Relaxed structures from a DFT study of an O vacancy near the interface of amorphous HfO2 on amorphous InGaZnO4

They can include metastable forms and reference structures, such as a clean host or a free molecule. Learned potentials proposed many of the starting structures, and made any amorphous part.

A periodic cell (Ga20Hf40In20O159Zn20, charge +2), relaxed in r2SCAN:
259
Lattice="11 0 0 0 11 0 0 0 26.3517" pbc="T T T"
O 7.87 1.062 0.074
O 6.036 8.428 0.127
In 1.704 9.352 0.241
O 4.367 5.725 0.444
O 5.166 0.124 0.496
Ga 0.867 4.36 0.723
O 3.419 8.301 0.671
In 9.524 2.182 0.884
O 10.387 5.635 0.889
Zn 5.204 2.057 1.012
O 0.186 7.995 1.144
Zn 6.942 7.509 1.599
O 7.612 9.809 1.56
O 7.163 5.453 1.683
In 4.831 9.598 1.837
In 1.876 1.074 1.911
In 9.673 9.565 1.87
O 0.72 10.327 1.874
O 0.744 2.867 1.993
O 1.823 5.379 2.025
Zn 7.232 0.626 2.087
Ga 8.986 5.542 2.205
In 3.604 6.643 2.164
O 3.647 2.189 2.255
O 8.743 7.473 2.339
O 6.588 2.465 2.374
Ga 0.63 6.8 2.495
O 9.22 3.709 2.618
O 9.207 0.937 2.688
O 5.316 7.769 2.803
Zn 2.946 3.827 2.918
Zn 6.15 4.258 2.883
O 3.185 10.472 2.853
O 1.977 7.843 3.16
O 4.497 4.96 3.522
O 5.827 10.893 3.46
Ga 1.599 9.643 3.569
O 10.434 5.964 3.663
Zn 4.195 0.957 3.754
Zn 8.129 2.51 3.803
In 0.091 3.883 3.775
O 10.274 9.323 3.957
O 1.198 0.645 4.116
In 9.051 7.626 4.525
In 10.158 0.423 4.586
O 1.982 3.986 4.628
O 7.589 6.004 4.59
In 5.73 7.151 4.749
Ga 6.79 10.385 4.915
O 6.787 3.276 5.057
O 3.634 6.848 5.103
O 7.208 8.645 5.058
O 10.162 2.7 5.19
O 8.151 0.657 5.288
O 3.729 1.678 5.496
O 1.994 9.458 5.452
In 3.604 4.816 5.594
Ga 7.229 4.815 5.949
Zn 5.46 2.168 6.031
In 1.964 0.616 6.112
Ga 2.963 8.095 6.215
O 5.962 0.114 6.436
O 5.571 5.544 6.422
O 9.873 7.59 6.488
O 10.898 10.826 6.538
Zn 0.31 8.896 6.684
O 4.699 8.546 6.832
Ga 10.625 3.154 6.908
Ga 7.784 1.061 7.094
O 0.087 4.854 7.434
O 8.342 4.963 7.425
O 1.759 7.589 7.509
Ga 4.793 10.234 7.545
O 1.005 2.014 7.586
Ga 9.76 6.169 7.593
O 6.512 2.337 7.687
O 3.162 4.43 7.665
Zn 5.527 7.004 7.722
O 9.213 2.263 7.774
O 3.002 10.606 7.806
Zn 1.71 5.753 8.129
O 8.414 10.764 8.258
In 10.404 0.578 8.493
O 7.144 7.339 8.694
Zn 2.275 2.693 8.788
In 7.8 3.547 8.99
O 0.506 9.804 8.971
Ga 4.286 4.575 9.207
O 5.613 10.491 9.186
Zn 5.634 1.467 9.299
O 4.369 6.617 9.268
O 10.34 6.764 9.349
In 7.487 9.25 9.257
Ga 2.312 9.781 9.357
O 4.077 2.637 9.495
O 6.069 4.621 9.795
O 2.395 5.196 10.113
Ga 10.878 8.455 10.051
O 7.243 1.948 10.294
O 10.18 1.031 10.517
O 9.216 3.957 10.468
O 1.836 8.187 10.471
In 6.326 6.631 10.555
O 9.222 9.074 10.61
O 3.237 10.707 10.601
O 1.576 2.436 10.738
Ga 3.107 6.849 10.668
Ga 9.734 5.684 10.755
O 6.405 8.858 11.088
In 8.371 0.5 11.309
Ga 4.985 10.149 11.269
In 3.5 1.735 11.481
O 8.22 6.387 11.529
Ga 1.704 4.127 11.607
Zn 0.751 0.719 11.672
O 5.388 0.935 11.82
O 0.136 5.175 11.824
O 4.554 6.643 11.883
Zn 6.414 2.722 11.978
O 3.526 3.796 12.094
In 9.703 3.124 12.373
O 0.353 9.914 12.408
In 8.574 8.343 12.544
O 4.293 9.42 12.824
O 7.966 1.976 12.924
Ga 4.492 5.091 12.87
O 8.236 10.39 13.033
O 6.17 4.319 13.058
Ga 1.046 8.406 13.141
O 2.514 0.937 13.17
O 10.77 1.577 13.221
O 10.433 7.445 13.232
O 2.04 6.795 13.302
O 1.26 3.842 13.517
Zn 5.526 8.21 13.521
Zn 7.726 5.61 13.57
O 7.179 7.447 13.737
O 9.441 4.555 13.864
Zn 10.231 10.729 13.86
Hf 0.281 5.645 14.022
Zn 3.31 10.36 14.146
Hf 1.473 2.066 14.488
Hf 7.443 0.907 14.687
O 4.279 5.498 14.665
O 1.86 8.869 14.771
O 5.681 2.223 15.114
Hf 3.016 7.14 15.244
O 4.738 8.188 15.347
Hf 5.651 4.199 15.434
O 8.992 10.84 15.416
O 0.667 0.273 15.464
O 7.369 5.079 15.517
O 8.466 2.324 15.709
O 1.666 5.662 15.711
O 6.088 10.784 15.742
O 2.927 2.615 15.817
O 10.23 5.973 15.787
O 0.138 2.777 15.9
O 3.324 10.757 16.023
Hf 9.193 4.257 16.142
Hf 10.035 1.145 16.568
Hf 4.548 1.231 16.561
Hf 1.301 9.731 16.742
Hf 5.872 9.009 16.82
O 7.538 8 16.928
O 2.404 7.83 17.106
O 10.799 8.234 17.097
O 5.425 4.314 17.36
Hf 0.59 6.382 17.374
Hf 1.783 3.339 17.468
O 10.886 4.334 17.607
O 10.521 10.595 17.813
O 8.316 4.659 17.891
O 5.1 7.406 17.943
O 5.886 1.477 18.05
Hf 9.057 8.744 18.146
Hf 6.75 6.115 18.217
O 9.348 1.975 18.284
O 3.492 2.278 18.25
O 2.284 10.268 18.342
O 2.104 5.156 18.496
O 5.105 9.94 18.516
O 7.965 10.388 18.537
O 1.042 1.968 18.625
Hf 3.552 8.505 19.032
Hf 5.229 3.213 19.177
O 8.115 7.211 19.235
Hf 9.832 3.782 19.279
O 10.593 6.154 19.271
Hf 9.687 0.416 19.644
Hf 2.571 0.843 19.696
O 5.842 5.296 19.741
O 1.68 7.796 19.689
Hf 6.329 0.257 19.758
O 9.997 8.974 19.964
O 6.854 2.517 20.185
Hf 1.387 5.788 20.335
O 4.57 1.281 20.372
O 8.622 4.783 20.492
O 0.533 0.181 20.605
O 3.007 9.939 20.62
O 9.707 2.21 20.744
O 0.424 4.05 20.68
O 4.271 7.607 20.67
O 4.157 3.833 20.791
O 8.124 0.165 20.913
Hf 9.267 6.68 20.916
Hf 0.798 9.137 21.05
O 2.273 2.011 21.379
O 5.993 9.931 21.45
Hf 4.668 5.724 21.606
O 0.165 7.026 21.73
Hf 7.551 3.568 21.756
Hf 0.385 2.261 21.872
O 7.935 7.829 21.877
O 2.539 5.927 21.965
Hf 4.128 2.345 22.329
O 6.51 5.215 22.3
Hf 4.188 9.239 22.268
Hf 7.905 9.781 22.4
O 2.086 8.686 22.607
O 10.082 9.568 22.57
O 4.031 0.242 22.847
O 8.951 5.608 22.834
O 6.167 2.438 22.885
O 5.087 7.397 23.101
O 4.149 4.3 23.214
O 8.727 2.892 23.263
Hf 1.538 6.953 23.435
O 0.602 0.836 23.452
O 0.415 3.423 23.515
Hf 7.251 6.731 23.567
O 8.506 0.127 24.017
O 7.247 8.773 24.125
O 3.256 2.137 24.304
Hf 9.691 4.433 24.348
Hf 10.395 10.438 24.375
O 3.961 9.284 24.514
O 6.111 0.319 24.589
Hf 7.316 1.993 24.578
O 0.096 6.037 24.592
O 2.955 6.347 24.699
Hf 4.117 0.258 24.879
O 5.894 5.86 24.901
O 0.603 8.653 24.893
Hf 1.195 2.084 25.002
Hf 3.99 4.361 25.18
O 8.506 6.357 25.242
Hf 4.578 7.437 25.31
O 8.235 3.61 25.617
O 5.556 3.089 25.748
Hf 7.264 10.035 25.801
O 10.787 0.827 25.925
O 10.742 3.366 25.926
Hf 10.161 7.296 25.858
O 9.289 9.268 25.92
O 2.258 3.702 26.029
O 2.372 0.41 26.133
Zn 6.83 4.81 26.244

A periodic cell (Ga20Hf40In20O159Zn20, charge +2), relaxed in r2SCAN:
259
Lattice="11 0 0 0 11 0 0 0 26.3517" pbc="T T T"
O 7.851 1.071 0.081
O 6.024 8.441 0.132
In 1.694 9.357 0.231
O 5.15 0.128 0.5
O 4.371 5.729 0.453
Ga 0.874 4.365 0.711
O 3.408 8.311 0.673
In 9.514 2.201 0.866
O 10.396 5.654 0.895
Zn 5.197 2.063 0.981
O 0.175 8.007 1.135
Zn 6.925 7.538 1.616
O 7.609 9.817 1.563
O 7.153 5.48 1.657
In 4.8 9.612 1.846
In 1.865 1.083 1.913
In 9.668 9.563 1.853
O 0.718 10.331 1.878
O 0.726 2.871 1.981
O 1.815 5.376 2.024
Zn 7.223 0.643 2.08
O 3.633 2.212 2.217
Ga 8.975 5.557 2.184
In 3.594 6.648 2.165
O 8.73 7.478 2.344
O 6.546 2.483 2.384
Ga 0.612 6.795 2.48
O 9.204 3.729 2.577
O 9.18 0.972 2.695
Zn 6.083 4.292 2.777
O 5.295 7.79 2.818
Zn 2.941 3.833 2.928
O 3.17 10.499 2.886
O 1.969 7.832 3.144
O 4.481 4.97 3.533
O 5.824 10.91 3.461
Ga 1.58 9.623 3.557
Zn 4.234 1.023 3.714
O 10.415 5.973 3.668
Zn 8.106 2.555 3.785
In 0.08 3.89 3.753
O 10.274 9.324 3.931
O 1.157 0.722 4.098
In 9.04 7.638 4.523
In 10.124 0.415 4.566
O 1.955 3.992 4.623
O 7.528 6.033 4.607
In 5.692 7.195 4.783
Ga 6.793 10.398 4.906
O 7.206 8.661 5.04
O 6.799 3.207 5.12
O 3.621 6.844 5.129
O 10.003 2.819 5.162
O 8.145 0.644 5.315
O 3.728 1.799 5.425
O 1.968 9.455 5.43
In 3.556 4.811 5.627
Ga 7.152 4.802 5.903
In 2.003 0.647 6.026
Zn 5.415 2.179 6.111
Ga 2.962 8.116 6.241
O 5.984 0.076 6.48
O 5.533 5.481 6.488
O 9.823 7.664 6.508
O 10.871 10.874 6.478
Zn 0.326 8.934 6.745
Ga 9.958 3.547 6.811
O 4.772 8.458 6.824
Ga 7.693 1.014 7.112
O 8.477 4.832 7.268
O 1.719 7.528 7.444
O 0.045 4.866 7.467
O 3.169 10.567 7.539
Ga 9.779 6.274 7.64
Ga 4.914 10.109 7.609
O 3.095 4.428 7.731
O 9.144 2.231 7.795
O 6.459 2.305 7.76
Zn 5.56 6.942 7.785
O 1.365 1.393 8.055
Zn 1.68 5.774 8.182
O 8.355 10.731 8.277
In 10.342 0.563 8.428
O 7.26 7.224 8.673
O 0.568 9.739 8.834
Zn 2.167 2.881 8.911
Ga 2.106 10.829 8.97
In 7.741 3.522 9.065
Ga 4.242 4.613 9.29
In 7.726 9.103 9.287
O 5.457 10.492 9.33
Zn 5.585 1.491 9.42
O 4.403 6.705 9.358
O 10.405 6.804 9.355
O 4.059 2.702 9.568
O 6.068 4.67 9.77
Ga 0.073 8.497 10.098
O 2.427 5.309 10.152
O 7.271 1.923 10.344
O 9.234 3.993 10.43
O 10.233 0.984 10.458
In 6.371 6.627 10.606
O 9.377 9.063 10.645
O 2.576 0.05 10.659
Ga 9.76 5.721 10.747
O 1.498 2.676 10.788
Ga 3.127 6.958 10.756
O 1.637 8.026 11.039
O 6.563 8.822 11.043
Ga 5.234 10.168 11.266
In 8.488 0.527 11.368
In 3.421 1.827 11.53
O 8.267 6.423 11.54
Zn 0.816 0.574 11.581
O 5.329 0.982 11.729
Ga 1.734 4.278 11.682
O 0.093 5.188 11.88
Zn 6.464 2.696 12.049
O 4.612 6.693 11.955
O 3.553 3.884 12.115
In 9.844 3.167 12.36
O 0.298 9.895 12.512
In 8.671 8.38 12.608
O 4.31 9.431 12.649
O 8.071 2.012 12.937
Ga 4.54 5.125 12.925
Ga 1.142 8.32 12.983
O 8.033 10.393 13.01
O 10.883 1.554 13.142
O 6.215 4.33 13.073
O 2.693 0.988 13.313
O 10.483 7.436 13.31
O 2.094 6.665 13.391
Zn 5.521 8.18 13.442
O 1.275 3.876 13.56
Zn 7.78 5.63 13.611
O 7.207 7.463 13.718
O 9.462 4.536 13.912
Zn 10.418 10.727 13.964
Hf 0.279 5.664 14.096
Zn 3.353 10.299 14.116
Hf 1.508 2.091 14.476
Hf 7.5 0.867 14.665
O 4.33 5.472 14.726
O 1.928 8.839 14.689
O 5.717 2.194 15.076
O 4.744 8.2 15.249
Hf 3.038 7.095 15.256
Hf 5.705 4.163 15.441
O 9.082 10.83 15.368
O 0.743 0.289 15.499
O 7.399 5.09 15.557
O 8.493 2.293 15.734
O 6.151 10.77 15.736
O 2.955 2.607 15.838
O 1.68 5.628 15.788
O 0.155 2.775 15.907
O 10.229 5.971 15.852
O 3.414 10.684 16.027
Hf 9.219 4.228 16.168
Hf 4.566 1.218 16.53
Hf 10.076 1.145 16.59
Hf 1.347 9.701 16.715
Hf 5.856 8.991 16.767
O 7.544 8.03 16.907
O 2.428 7.834 17.1
O 10.828 8.232 17.1
O 5.448 4.268 17.362
Hf 0.607 6.378 17.415
Hf 1.801 3.336 17.47
O 10.902 4.315 17.633
O 10.523 10.576 17.821
O 8.326 4.631 17.916
O 5.093 7.364 17.878
O 5.879 1.443 18.039
Hf 9.068 8.744 18.127
Hf 6.756 6.09 18.198
O 9.364 1.974 18.293
O 3.497 2.264 18.258
O 2.296 10.251 18.327
O 2.125 5.14 18.528
O 5.136 9.887 18.513
O 7.995 10.394 18.549
O 1.052 1.935 18.6
Hf 3.567 8.48 19.011
Hf 5.23 3.187 19.17
O 8.119 7.195 19.205
Hf 9.834 3.787 19.297
O 10.598 6.121 19.294
Hf 9.68 0.416 19.641
Hf 6.328 0.228 19.745
Hf 2.574 0.829 19.676
O 5.854 5.279 19.73
O 1.683 7.769 19.668
O 9.997 8.906 19.97
O 6.862 2.497 20.165
O 4.576 1.263 20.367
Hf 1.395 5.765 20.354
O 8.636 4.79 20.524
O 0.527 0.158 20.599
O 4.28 7.583 20.649
O 3.009 9.915 20.602
O 0.442 4.024 20.691
O 9.704 2.203 20.753
O 4.168 3.82 20.791
O 8.119 0.157 20.916
Hf 9.269 6.709 20.908
Hf 0.81 9.114 21.025
O 2.276 1.989 21.366
O 5.986 9.922 21.444
Hf 4.676 5.712 21.599
Hf 7.537 3.553 21.733
O 0.176 7.023 21.734
Hf 0.39 2.239 21.865
O 7.907 7.835 21.863
O 2.551 5.925 21.977
Hf 4.125 2.331 22.321
O 6.516 5.207 22.301
Hf 4.185 9.229 22.254
Hf 7.895 9.783 22.401
O 2.084 8.686 22.598
O 10.058 9.563 22.574
O 4.027 0.228 22.84
O 6.16 2.421 22.874
O 8.966 5.657 22.853
O 5.082 7.397 23.092
O 4.15 4.29 23.212
O 8.709 2.908 23.252
Hf 1.541 6.957 23.437
O 0.604 0.826 23.453
O 0.408 3.411 23.505
Hf 7.25 6.736 23.557
O 8.495 0.137 24.021
O 7.242 8.772 24.131
O 3.247 2.124 24.294
Hf 9.697 4.431 24.326
Hf 10.385 10.439 24.367
O 3.949 9.278 24.51
O 6.099 0.319 24.593
Hf 7.304 1.998 24.571
O 0.1 6.036 24.593
O 2.956 6.348 24.707
Hf 4.104 0.251 24.871
O 5.884 5.865 24.891
O 0.597 8.656 24.884
Hf 1.193 2.086 24.999
Hf 3.998 4.37 25.176
O 8.492 6.356 25.261
Hf 4.577 7.445 25.31
O 8.249 3.604 25.613
O 5.566 3.093 25.727
Hf 10.155 7.297 25.847
Hf 7.256 10.039 25.803
O 10.773 0.839 25.924
O 10.748 3.384 25.915
O 9.283 9.272 25.919
O 2.265 3.701 26.021
O 2.361 0.408 26.13
Zn 6.872 4.845 26.207

A periodic cell (Ga20Hf40In20O159Zn20, charge +1, net moment 1 μB), relaxed in r2SCAN:
259
Lattice="11 0 0 0 11 0 0 0 26.3517" pbc="T T T"
O 7.87 1.06 0.066
O 6.039 8.417 0.124
In 1.709 9.34 0.243
O 4.364 5.721 0.44
O 5.164 0.115 0.486
Ga 0.86 4.357 0.719
O 3.424 8.291 0.671
In 9.522 2.18 0.89
O 10.371 5.623 0.878
Zn 5.21 2.052 1.02
O 0.19 7.985 1.137
Zn 6.941 7.507 1.612
O 7.602 9.809 1.554
O 7.159 5.447 1.699
In 4.83 9.596 1.839
In 1.869 1.068 1.913
In 9.671 9.579 1.867
O 0.722 10.32 1.859
O 0.737 2.863 1.985
O 1.819 5.379 2.011
Zn 7.238 0.627 2.088
O 3.644 2.18 2.243
Ga 8.984 5.538 2.209
In 3.613 6.63 2.181
O 8.751 7.477 2.324
O 6.607 2.463 2.362
Ga 0.634 6.797 2.494
O 9.216 3.697 2.623
O 9.229 0.901 2.662
O 5.319 7.773 2.809
O 3.178 10.464 2.846
Zn 2.943 3.814 2.918
Zn 6.167 4.249 2.94
O 1.978 7.843 3.151
O 5.818 10.898 3.446
O 4.482 4.951 3.504
Ga 1.585 9.638 3.571
O 10.429 5.96 3.651
Zn 4.18 0.949 3.756
Zn 8.132 2.502 3.828
In 0.089 3.879 3.776
O 10.295 9.324 3.944
O 1.199 0.649 4.105
In 9.062 7.635 4.521
In 10.162 0.422 4.589
O 1.977 3.993 4.619
O 7.586 6.034 4.586
In 5.731 7.204 4.779
Ga 6.79 10.414 4.903
O 6.752 3.324 5.019
O 7.234 8.682 5.034
O 3.625 6.853 5.081
O 8.14 0.713 5.249
O 10.155 2.699 5.188
O 1.989 9.46 5.447
O 3.719 1.685 5.484
In 3.608 4.824 5.587
Ga 7.223 4.843 5.944
Zn 5.442 2.195 6.03
In 1.961 0.619 6.116
Ga 2.963 8.098 6.205
O 5.963 0.135 6.42
O 5.57 5.58 6.416
O 9.887 7.596 6.476
O 10.896 10.837 6.536
Zn 0.312 8.909 6.715
O 4.721 8.555 6.781
Ga 10.623 3.16 6.91
Ga 7.787 1.08 7.081
O 0.089 4.865 7.413
O 8.341 4.97 7.412
O 1.774 7.602 7.517
Ga 4.801 10.237 7.531
O 1 2.019 7.591
Ga 9.758 6.178 7.589
O 6.514 2.36 7.665
O 3.164 4.438 7.658
Zn 5.537 7.03 7.733
O 9.21 2.276 7.777
O 3.008 10.6 7.795
Zn 1.71 5.758 8.123
O 8.426 10.757 8.201
In 10.394 0.588 8.512
O 7.159 7.363 8.693
Zn 2.276 2.696 8.787
In 7.796 3.568 8.991
O 0.504 9.809 8.975
Ga 4.284 4.586 9.205
O 5.615 10.501 9.172
Zn 5.629 1.477 9.274
O 4.373 6.637 9.262
O 10.343 6.763 9.338
In 7.497 9.278 9.274
Ga 2.32 9.772 9.35
O 4.074 2.644 9.494
O 6.067 4.641 9.791
O 2.412 5.198 10.111
Ga 10.882 8.452 10.066
O 7.215 1.982 10.293
O 10.134 1.048 10.544
O 9.233 3.963 10.46
O 1.838 8.193 10.488
In 6.338 6.646 10.551
O 9.226 9.075 10.633
O 3.236 10.716 10.597
O 1.571 2.433 10.748
Ga 3.119 6.862 10.66
Ga 9.749 5.69 10.755
O 6.388 8.855 11.097
In 8.302 0.472 11.301
Ga 4.971 10.145 11.275
In 3.503 1.728 11.48
O 8.231 6.381 11.541
Ga 1.712 4.131 11.604
Zn 0.728 0.723 11.66
O 5.391 0.92 11.845
O 0.156 5.195 11.826
O 4.561 6.641 11.889
Zn 6.402 2.718 11.985
O 3.533 3.79 12.095
In 9.691 3.095 12.348
O 0.368 9.928 12.432
In 8.585 8.34 12.564
O 4.272 9.404 12.827
O 7.957 1.966 12.929
Ga 4.495 5.089 12.868
O 6.169 4.311 13.078
Ga 1.056 8.409 13.145
O 8.242 10.387 13.071
O 2.541 0.943 13.195
O 10.781 1.579 13.24
O 2.045 6.795 13.328
O 10.442 7.452 13.267
O 1.28 3.85 13.521
Zn 5.521 8.191 13.494
Zn 7.738 5.603 13.555
O 7.178 7.439 13.744
O 9.452 4.537 13.856
Zn 10.226 10.731 13.858
Hf 0.285 5.64 14.019
Zn 3.314 10.357 14.154
Hf 1.479 2.073 14.479
Hf 7.46 0.892 14.69
O 4.278 5.487 14.67
O 1.862 8.867 14.788
O 5.694 2.216 15.12
Hf 3.018 7.129 15.248
O 4.741 8.174 15.34
Hf 5.662 4.194 15.424
O 9.01 10.837 15.441
O 0.688 0.279 15.49
O 7.379 5.076 15.515
O 8.484 2.317 15.712
O 1.671 5.649 15.725
O 2.936 2.607 15.825
O 10.235 5.967 15.79
O 6.1 10.78 15.752
O 0.153 2.783 15.907
O 3.35 10.738 16.039
Hf 9.198 4.252 16.134
Hf 10.055 1.147 16.576
Hf 4.553 1.23 16.56
Hf 1.304 9.724 16.743
Hf 5.861 9.004 16.809
O 7.534 8.01 16.928
O 2.406 7.822 17.115
O 10.799 8.23 17.103
O 5.435 4.307 17.357
Hf 0.591 6.377 17.374
Hf 1.784 3.336 17.463
O 10.888 4.331 17.612
O 10.517 10.588 17.829
O 8.32 4.656 17.888
O 5.097 7.398 17.942
O 5.885 1.471 18.056
Hf 9.056 8.747 18.144
Hf 6.747 6.109 18.211
O 9.349 1.975 18.291
O 3.493 2.277 18.257
O 2.286 10.261 18.347
O 2.106 5.151 18.502
O 5.111 9.928 18.524
O 1.044 1.956 18.614
O 7.97 10.391 18.554
Hf 3.55 8.5 19.031
Hf 5.23 3.211 19.175
O 8.112 7.207 19.227
Hf 9.826 3.788 19.278
O 10.591 6.146 19.274
Hf 9.678 0.422 19.647
Hf 2.568 0.839 19.693
O 5.839 5.295 19.738
O 1.678 7.792 19.695
Hf 6.324 0.249 19.762
O 9.991 8.945 19.972
O 6.853 2.518 20.185
Hf 1.385 5.784 20.336
O 4.568 1.276 20.375
O 8.616 4.787 20.49
O 0.524 0.176 20.604
O 3.004 9.935 20.624
O 0.425 4.044 20.678
O 4.268 7.602 20.671
O 9.699 2.215 20.752
O 4.157 3.829 20.791
O 8.119 0.167 20.923
Hf 9.265 6.687 20.911
Hf 0.793 9.133 21.051
O 2.269 2.006 21.378
O 5.99 9.925 21.453
Hf 4.665 5.719 21.606
O 0.163 7.02 21.734
Hf 7.556 3.565 21.757
Hf 0.381 2.261 21.874
O 7.929 7.825 21.877
O 2.537 5.923 21.966
Hf 4.128 2.34 22.328
O 6.507 5.209 22.299
Hf 4.184 9.233 22.269
Hf 7.902 9.778 22.404
O 2.082 8.683 22.608
O 10.08 9.562 22.57
O 4.028 0.236 22.846
O 8.947 5.602 22.832
O 6.165 2.436 22.882
O 5.085 7.39 23.101
O 4.146 4.296 23.214
O 8.723 2.889 23.271
O 0.599 0.832 23.448
Hf 1.533 6.949 23.438
O 0.411 3.422 23.514
Hf 7.247 6.725 23.567
O 8.505 0.12 24.015
O 7.243 8.768 24.125
O 3.253 2.133 24.299
Hf 9.681 4.435 24.356
Hf 10.393 10.433 24.377
O 3.961 9.278 24.512
O 6.109 0.316 24.581
Hf 7.31 1.994 24.582
O 0.092 6.035 24.593
O 2.952 6.342 24.696
Hf 4.113 0.254 24.879
O 5.894 5.852 24.902
O 0.601 8.648 24.892
Hf 1.191 2.079 25.001
Hf 3.986 4.357 25.181
O 8.504 6.354 25.235
Hf 4.578 7.43 25.317
O 8.222 3.615 25.618
O 5.55 3.08 25.746
Hf 7.257 10.033 25.802
O 10.782 0.823 25.919
O 10.735 3.358 25.921
Hf 10.156 7.294 25.861
O 9.285 9.266 25.919
O 2.249 3.701 26.02
O 2.368 0.405 26.123
Zn 6.812 4.806 26.265
